Relaxed structures: MgI2 on In2Se3-oct

In the stack, the two sheets are strained by up to about 3% to share a cell.

The stack (I14In14Mg7Se21), relaxed in r2SCAN+rVV10:
56
Lattice="10.8344 0 0 -5.4172 9.3829 0 0 0 27.8487" pbc="T T F"
Se 0 0 7.033
Se 6.966 1.341 7.033
Se 3.095 2.68 7.033
Se -0.774 4.022 7.032
Se 6.19 5.363 7.033
Se 2.321 6.702 7.032
Se -1.548 8.042 7.032
In 4.643 0.893 8.239
In 0.773 2.235 8.24
In 7.739 3.576 8.239
In 3.868 4.915 8.239
In 0 6.255 8.239
In -3.869 7.596 8.24
In 3.096 8.936 8.24
Se 4.643 0.893 10.759
Se 0.772 2.235 10.76
Se 7.74 3.577 10.758
Se 3.867 4.915 10.759
Se 0.001 6.255 10.759
Se -3.869 7.597 10.761
Se 3.096 8.934 10.76
In 2.321 0.443 12.432
In 9.293 1.789 12.43
In 5.415 3.129 12.419
In 1.547 4.469 12.433
In -2.322 5.809 12.432
In 4.641 7.152 12.433
In 0.774 8.485 12.429
Se 0.001 0.002 13.73
Se 6.972 1.346 13.704
Se 3.094 2.672 13.716
Se -0.776 4.027 13.727
Se 6.182 5.364 13.716
Se 2.323 6.701 13.729
Se -1.544 8.04 13.726
I 6.492 1.059 17.495
I -0.463 2.398 17.467
I 3.41 3.757 17.48
I 7.286 5.081 17.479
I 0.306 6.425 17.462
I 4.18 7.764 17.464
I -2.792 9.112 17.467
Mg 0.312 0.168 19.156
Mg 4.18 1.507 19.161
Mg 8.051 2.849 19.16
Mg 1.085 4.19 19.158
Mg 4.955 5.53 19.159
Mg -2.009 6.87 19.158
Mg 1.859 8.208 19.16
I 8.824 0.617 20.867
I 1.857 1.959 20.867
I 5.727 3.3 20.87
I -1.236 4.638 20.868
I 2.63 5.981 20.868
I 6.501 7.32 20.865
I -0.467 8.657 20.869
